Relaxed point defects in MgB9N (R-3m)

Each is one defect in a periodic cell, named by the atoms that it adds and removes. Nearby atoms may have rearranged, and its site needn't be the most stable one. Unless it was free, the lattice is the bulk crystal's, which may come from another functional.

One interstitial Mg atom (B198Mg23N22, charge +2), relaxed in r2SCAN:
243
Lattice="-10.9556 3.1626 -6.6625 2.7389 -11.0691 -6.6625 -2.7389 -1.5813 13.325" pbc="T T T"
B -8.215 -6.886 -11.973
B -4.6 -8.996 -10.711
B -8.229 -5.755 -10.722
B -9.1 -4.249 -10.722
Mg -8.236 -7.91 -9.414
B -5.477 -8.504 -9.268
B -9.097 -5.252 -9.274
B -7.358 -5.257 -9.286
B -8.232 -3.742 -9.287
B -5.479 -7.379 -8.016
B -6.378 -5.859 -8.047
B -4.58 -5.86 -8.046
B -8.264 -2.594 -8.048
B -9.13 -1.055 -8.017
N -8.219 -7.911 -7.324
N -2.737 -7.911 -7.321
B -5.478 -4.711 -7.136
B -6.819 -2.389 -7.136
B -2.736 -9.391 -6.976
B -9.501 -7.165 -6.983
B -6.937 -7.182 -6.989
B -4.02 -7.181 -6.987
B -1.453 -7.168 -6.983
B -9.688 -2.417 -6.988
B -6.941 -5.493 -6.362
B -4.015 -5.493 -6.363
B -8.228 -3.264 -6.362
B -1.28 -10.225 -6.327
B 1.285 -10.228 -6.335
B -5.478 -8.012 -6.339
B -0.001 -8.005 -6.337
B -9.504 -5.487 -6.345
B -9.677 -0.738 -6.34
N -5.478 -9.486 -5.99
N 0.003 -9.485 -5.993
N -8.211 -4.74 -6.013
N -2.744 -4.74 -6.016
Mg -5.475 -3.163 -5.664
B -2.736 -10.037 -5.3
B -10.067 -6.835 -5.308
B -6.369 -6.836 -5.317
B -4.587 -6.836 -5.317
B -0.889 -6.832 -5.31
B -5.478 -5.33 -5.291
B -9.104 -2.097 -5.317
B -7.354 -2.079 -5.292
B -8.213 -0.555 -5.321
B -10.064 2.651 -5.308
B -8.218 -8.906 -4.052
B -2.738 -8.901 -4.05
B -7.349 -7.399 -4.056
B -3.609 -7.395 -4.053
B -10.078 -2.666 -4.054
B -8.212 0.569 -4.059
B -9.083 2.078 -4.053
B -9.088 -7.395 -4.045
B -1.87 -7.393 -4.048
Mg -5.47 -9.542 -3.912
Mg 0.001 -9.493 -3.912
Mg -8.306 -4.794 -3.902
Mg -2.655 -4.794 -3.904
B -5.478 -4.222 -3.891
B -6.395 -2.632 -3.892
B -4.56 -2.632 -3.892
Mg -11.004 0.024 -3.912
Mg -5.476 0.097 -3.905
Mg -5.476 -6.494 -2.678
Mg 0.007 -6.354 -2.744
Mg -8.365 -1.496 -2.678
Mg -2.592 -1.494 -2.678
B -9.084 -8.407 -2.602
B -7.341 -8.405 -2.609
B -3.613 -8.401 -2.607
B -1.87 -8.405 -2.604
B -8.216 -6.899 -2.598
B -2.739 -6.896 -2.597
B -10.08 -3.667 -2.597
B -0.882 -3.66 -2.602
B -10.946 -2.157 -2.606
B -9.086 1.062 -2.612
B -7.343 1.066 -2.602
B -6.357 -3.67 -2.512
B -4.599 -3.67 -2.511
B -5.477 -2.148 -2.511
B 0.883 -8.976 -1.35
B 0.001 -10.507 -1.347
B -10.073 -8.977 -1.349
B -6.362 -8.971 -1.346
B -4.591 -8.971 -1.346
B -0.888 -8.973 -1.347
B -8.215 -5.768 -1.336
B -2.741 -5.766 -1.334
B -9.101 -4.233 -1.336
B -7.338 -4.238 -1.305
B -3.617 -4.237 -1.302
B -1.856 -4.23 -1.335
B -10.949 -1.025 -1.344
B -5.477 -1.015 -1.302
B -10.064 0.507 -1.345
B -6.363 0.508 -1.336
B -4.59 0.509 -1.336
N -10.957 -6.326 -0.653
N -0.005 -6.325 -0.657
N -5.477 -6.325 -0.624
N -8.215 -1.582 -0.624
N -2.74 -1.583 -0.624
B -4.02 -10.325 -0.323
B -1.452 -10.324 -0.318
B -10.957 -7.808 -0.317
B -5.476 -7.81 -0.3
B -0.001 -7.808 -0.317
B -9.675 -5.586 -0.314
B -6.762 -5.587 -0.297
B -4.191 -5.586 -0.292
B -1.286 -5.583 -0.312
B -8.219 -3.064 -0.297
B -2.735 -3.064 -0.292
B -9.5 -0.838 -0.299
B -6.933 -0.837 -0.293
B -4.021 -0.837 -0.292
B -1.454 -0.84 -0.301
B -10.955 1.677 -0.319
B 0.001 -11.165 0.323
B -6.933 -8.651 0.327
B -4.018 -8.651 0.328
B -9.501 -8.648 0.322
B -1.454 -8.647 0.328
B -8.219 -6.428 0.331
B -2.735 -6.427 0.336
B -9.676 -3.905 0.332
B -1.28 -3.905 0.335
B -10.957 -1.68 0.329
B 0.004 -1.679 0.327
B -9.502 0.844 0.329
B -6.93 0.845 0.334
B -6.763 -3.905 0.351
B -4.189 -3.906 0.355
B -5.477 -1.675 0.355
N -8.216 -7.91 0.664
N -2.737 -7.909 0.671
N -10.958 -3.162 0.666
N -5.477 -3.162 0.685
N 0.004 -3.161 0.672
B -6.362 -10.007 1.354
B -4.59 -10.008 1.352
B -0.883 -9.998 1.356
B -5.475 -8.478 1.359
B 0.004 -8.465 1.356
B -9.11 -5.26 1.356
B -7.335 -5.261 1.364
B -3.612 -5.259 1.371
B -1.844 -5.259 1.364
B -8.223 -3.722 1.365
B -2.729 -3.725 1.375
B -11.845 -0.51 1.356
B -10.077 -0.504 1.36
B -6.361 -0.498 1.371
B -4.591 -0.502 1.374
B -0.878 -0.51 1.358
B -10.96 1.027 1.355
B -3.611 -10.573 2.612
B -1.869 -10.568 2.609
B -5.467 -7.341 2.606
B 0.008 -7.336 2.617
B -10.101 -5.83 2.602
B -6.339 -5.836 2.608
B -4.596 -5.836 2.611
B -0.86 -5.827 2.614
B -8.222 -2.572 2.608
B -2.729 -2.583 2.622
B -9.091 -1.065 2.61
B -7.35 -1.064 2.612
B -3.599 -1.071 2.621
B -1.86 -1.074 2.613
Mg -8.223 -7.946 2.74
Mg -10.989 -3.145 2.742
Mg -2.734 -7.9 2.755
Mg -5.435 -3.142 2.76
Mg -8.22 -4.747 3.708
Mg -5.457 -9.468 3.918
Mg -0.03 -9.493 3.93
Mg -2.724 -4.759 3.907
Mg -10.959 0.013 3.908
Mg -5.463 0.02 3.909
B -6.34 -6.843 4.042
B -5.465 -5.328 4.041
B -9.094 -2.07 4.043
B -7.345 -2.07 4.041
B -1.867 -11.578 4.053
B -2.737 -10.067 4.056
B -4.601 -6.838 4.054
B -0.864 -6.829 4.06
B -3.589 -2.073 4.062
B -1.856 -2.076 4.062
B -8.22 -0.569 4.058
B -2.726 -0.568 4.06
B -0.889 -12.141 5.317
B -2.737 -8.933 5.314
B -3.62 -7.4 5.31
B -1.85 -7.397 5.313
B -5.433 -4.177 5.277
B -0.878 -2.653 5.315
B -10.104 -2.619 5.278
B -6.333 -2.618 5.277
B -4.568 -2.638 5.307
B -8.216 0.566 5.311
N -8.218 -4.745 5.783
N -2.733 -4.744 5.997
N -10.958 0.004 5.998
N -5.474 0.005 5.999
B -6.877 -3.971 6.188
B -1.285 -8.747 6.347
B -2.736 -6.227 6.339
B -4.007 -3.998 6.332
B -1.451 -4.004 6.343
B -10.967 -1.472 6.334
B -5.465 -1.471 6.333
B -12.242 0.743 6.342
B -9.673 0.743 6.341
B -4.19 -7.069 6.977
B -1.285 -7.065 6.986
B -5.467 -4.845 6.961
B -9.503 -2.312 6.961
B -6.929 -2.312 6.961
B -4.015 -2.318 6.981
B -1.454 -2.324 6.985
B -8.216 -0.095 6.976
N -8.216 -1.587 7.307
N -2.737 -1.58 7.325
B -1.86 -8.415 8.015
B -2.743 -6.88 8.014
B -6.337 -3.658 8.034
B -4.588 -3.677 8.003
B -5.478 -2.134 8.005
B -2.75 -5.749 9.275
B -3.618 -4.241 9.266
B -1.878 -4.238 9.271
B -5.479 -1.007 9.269
Mg -2.694 -1.55 9.406
B -1.887 -5.236 10.717
B -2.753 -3.729 10.712
B -6.347 -0.506 10.726
B -2.744 -2.604 11.978

One Mg vacancy (B198Mg21N22, charge -2), relaxed in r2SCAN:
241
Lattice="-10.9556 3.1626 -6.6625 2.7389 -11.0691 -6.6625 -2.7389 -1.5813 13.325" pbc="T T T"
B -8.216 -6.878 -11.95
B -4.586 -9.002 -10.715
B -8.215 -5.725 -10.697
B -9.08 -4.213 -10.716
B -5.467 -8.505 -9.258
B -9.071 -5.225 -9.259
B -7.362 -5.223 -9.258
B -8.218 -3.707 -9.274
B -5.482 -7.349 -8.018
B -6.368 -5.816 -8.019
B -4.592 -5.814 -8.014
B -8.219 -2.591 -8.007
B -9.106 -1.061 -8.001
N -2.74 -7.908 -7.32
N -8.217 -7.908 -7.216
B -2.736 -9.391 -6.977
B -9.479 -7.179 -6.993
B -6.956 -7.178 -6.992
B -4.029 -7.163 -6.981
B -1.455 -7.168 -6.979
B -5.48 -4.651 -6.984
B -9.673 -2.418 -6.977
B -6.763 -2.419 -6.982
B -1.283 -10.228 -6.322
B 1.288 -10.231 -6.337
B -5.484 -8 -6.342
B -0.002 -8.007 -6.324
B -9.504 -5.493 -6.342
B -6.933 -5.492 -6.342
B -4.025 -5.485 -6.337
B -8.217 -3.261 -6.338
B -9.674 -0.739 -6.322
N -5.478 -9.488 -6
N 0.005 -9.49 -5.982
N -8.218 -4.744 -5.999
N -2.739 -4.744 -5.993
B -2.744 -10.046 -5.304
B -10.078 -6.836 -5.309
B -6.36 -6.832 -5.308
B -4.594 -6.832 -5.307
B -0.888 -6.834 -5.305
B -5.477 -5.301 -5.308
B -9.102 -2.095 -5.303
B -7.33 -2.096 -5.307
B -8.213 -0.563 -5.304
B -10.066 2.65 -5.287
B -8.218 -8.916 -4.052
B -2.739 -8.908 -4.052
B -9.091 -7.404 -4.052
B -7.346 -7.404 -4.053
B -1.869 -7.409 -4.051
B -5.476 -4.165 -4.052
B -10.091 -2.661 -4.052
B -8.189 0.57 -4.051
B -3.613 -7.398 -4.049
B -6.353 -2.656 -4.043
B -4.608 -2.656 -4.047
B -9.067 2.074 -4.034
Mg 0.351 -9.692 -3.909
Mg -5.455 -9.493 -3.916
Mg -2.727 -4.774 -3.904
Mg -8.228 -4.728 -3.914
Mg -5.494 0.012 -3.903
Mg -10.958 0.4 -3.908
Mg -5.482 -6.328 -2.757
Mg -8.304 -1.52 -2.754
Mg 0.015 -6.43 -2.746
Mg -2.746 -1.58 -2.743
B -9.087 -8.41 -2.604
B -7.347 -8.41 -2.606
B -3.612 -8.404 -2.605
B -1.862 -8.415 -2.616
B -8.219 -6.902 -2.606
B -2.74 -6.903 -2.604
B -10.089 -3.671 -2.607
B -6.348 -3.665 -2.605
B -4.604 -3.666 -2.607
B -0.871 -3.666 -2.602
B -10.956 -2.151 -2.615
B -5.477 -2.156 -2.601
B -9.061 1.083 -2.596
B -7.319 1.067 -2.61
B 0.004 -10.513 -1.358
B -0.887 -8.976 -1.352
B 0.889 -8.979 -1.357
B -10.955 -1.024 -1.352
B -10.07 0.516 -1.357
B -10.071 -8.977 -1.347
B -6.367 -8.975 -1.344
B -4.595 -8.976 -1.348
B -8.217 -5.771 -1.344
B -2.736 -5.765 -1.348
B -9.102 -4.236 -1.349
B -7.331 -4.236 -1.349
B -3.622 -4.232 -1.348
B -1.85 -4.23 -1.342
B -5.471 -1.025 -1.342
B -6.352 0.507 -1.345
B -4.584 0.509 -1.338
N -10.956 -6.326 -0.655
N -5.479 -6.326 -0.662
N 0.001 -6.325 -0.658
N -8.217 -1.581 -0.666
N -2.737 -1.582 -0.652
B -4.023 -10.329 -0.323
B -1.45 -10.327 -0.323
B -10.956 -7.81 -0.311
B -5.479 -7.81 -0.316
B 0.001 -7.814 -0.319
B -9.669 -5.585 -0.316
B -6.764 -5.585 -0.316
B -4.193 -5.584 -0.32
B -1.282 -5.582 -0.317
B -8.216 -3.063 -0.325
B -2.736 -3.066 -0.315
B -9.506 -0.837 -0.322
B -6.932 -0.841 -0.321
B -4.021 -0.839 -0.31
B -1.451 -0.839 -0.31
B -10.956 1.704 -0.33
B 0.004 -11.164 0.318
B -9.504 -8.649 0.326
B -6.934 -8.646 0.337
B -4.023 -8.649 0.325
B -1.455 -8.65 0.324
B -8.216 -6.425 0.337
B -2.739 -6.423 0.325
B -9.67 -3.904 0.323
B -6.764 -3.903 0.324
B -4.193 -3.906 0.324
B -1.282 -3.904 0.337
B -10.956 -1.68 0.324
B -5.48 -1.68 0.328
B 0 -1.675 0.326
B -9.508 0.841 0.321
B -6.933 0.838 0.324
N -8.22 -7.908 0.677
N -2.74 -7.906 0.666
N -10.955 -3.165 0.663
N -5.477 -3.165 0.666
N 0 -3.156 0.681
B -6.357 -9.999 1.355
B -4.588 -9.999 1.353
B -0.89 -10 1.353
B -5.475 -8.464 1.357
B -0.005 -8.469 1.354
B -7.328 -5.253 1.357
B -3.624 -5.258 1.353
B -1.853 -5.258 1.357
B -9.099 -5.248 1.355
B -8.215 -3.717 1.352
B -2.742 -3.726 1.355
B -11.841 -0.516 1.354
B -10.071 -0.516 1.355
B -6.369 -0.512 1.354
B -4.6 -0.513 1.359
B -0.89 -0.513 1.375
B -10.956 1.013 1.355
B -3.617 -10.565 2.62
B -1.872 -10.564 2.612
B -5.479 -7.325 2.609
B -0.004 -7.336 2.611
B -10.09 -5.793 2.611
B -6.344 -5.825 2.61
B -4.597 -5.817 2.62
B -0.868 -5.823 2.611
B -8.215 -2.593 2.619
B -2.766 -2.596 2.609
B -9.086 -1.083 2.611
B -7.343 -1.079 2.618
B -3.631 -1.099 2.611
B -1.888 -1.091 2.629
Mg -8.561 -8.104 2.752
Mg -2.754 -7.884 2.757
Mg -10.95 -3.175 2.752
Mg -5.479 -3.178 2.759
Mg -0.008 -9.475 3.913
Mg -5.571 -9.437 3.917
Mg -8.219 -4.839 3.914
Mg -2.672 -4.688 3.911
Mg -10.945 -0.011 3.914
Mg -5.39 0.031 3.908
B -6.357 -6.833 4.045
B -3.637 -2.102 4.049
B -1.866 -11.573 4.057
B -2.741 -10.064 4.06
B -4.607 -6.825 4.059
B -0.871 -6.832 4.056
B -5.475 -5.322 4.06
B -9.09 -2.085 4.059
B -7.348 -2.086 4.062
B -1.896 -2.083 4.067
B -8.216 -0.575 4.057
B -2.751 -0.603 4.067
B -0.883 -12.14 5.315
B -2.739 -8.934 5.32
B -3.625 -7.399 5.315
B -1.854 -7.398 5.315
B -5.484 -4.19 5.32
B -6.369 -2.654 5.32
B -4.602 -2.658 5.317
B -10.073 -2.644 5.319
B -0.885 -2.647 5.305
B -8.22 0.56 5.314
N -8.22 -4.745 6.002
N -2.741 -4.744 6
N -10.957 0.002 6.008
N -5.478 -0.002 5.998
B -1.287 -8.748 6.348
B -2.74 -6.226 6.34
B -6.936 -4.004 6.346
B -4.026 -4.003 6.344
B -1.451 -4 6.34
B -5.48 -1.484 6.343
B -9.671 0.744 6.347
B -10.958 -1.481 6.351
B -12.242 0.744 6.352
B -4.192 -7.066 6.988
B -1.286 -7.066 6.987
B -5.479 -4.842 6.992
B -9.502 -2.323 6.99
B -6.934 -2.324 6.99
B -4.024 -2.323 6.986
B -1.448 -2.323 6.982
B -8.215 -0.097 6.987
N -8.217 -1.58 7.331
N -2.739 -1.583 7.323
B -1.856 -8.412 8.018
B -2.741 -6.88 8.016
B -6.364 -3.673 8.02
B -4.593 -3.673 8.019
B -5.478 -2.139 8.018
B -2.741 -5.755 9.283
B -3.61 -4.241 9.277
B -1.868 -4.245 9.275
B -5.479 -1.005 9.277
Mg -2.727 -1.573 9.405
B -1.869 -5.247 10.724
B -2.739 -3.736 10.719
B -6.349 -0.504 10.725
B -2.738 -2.602 11.978
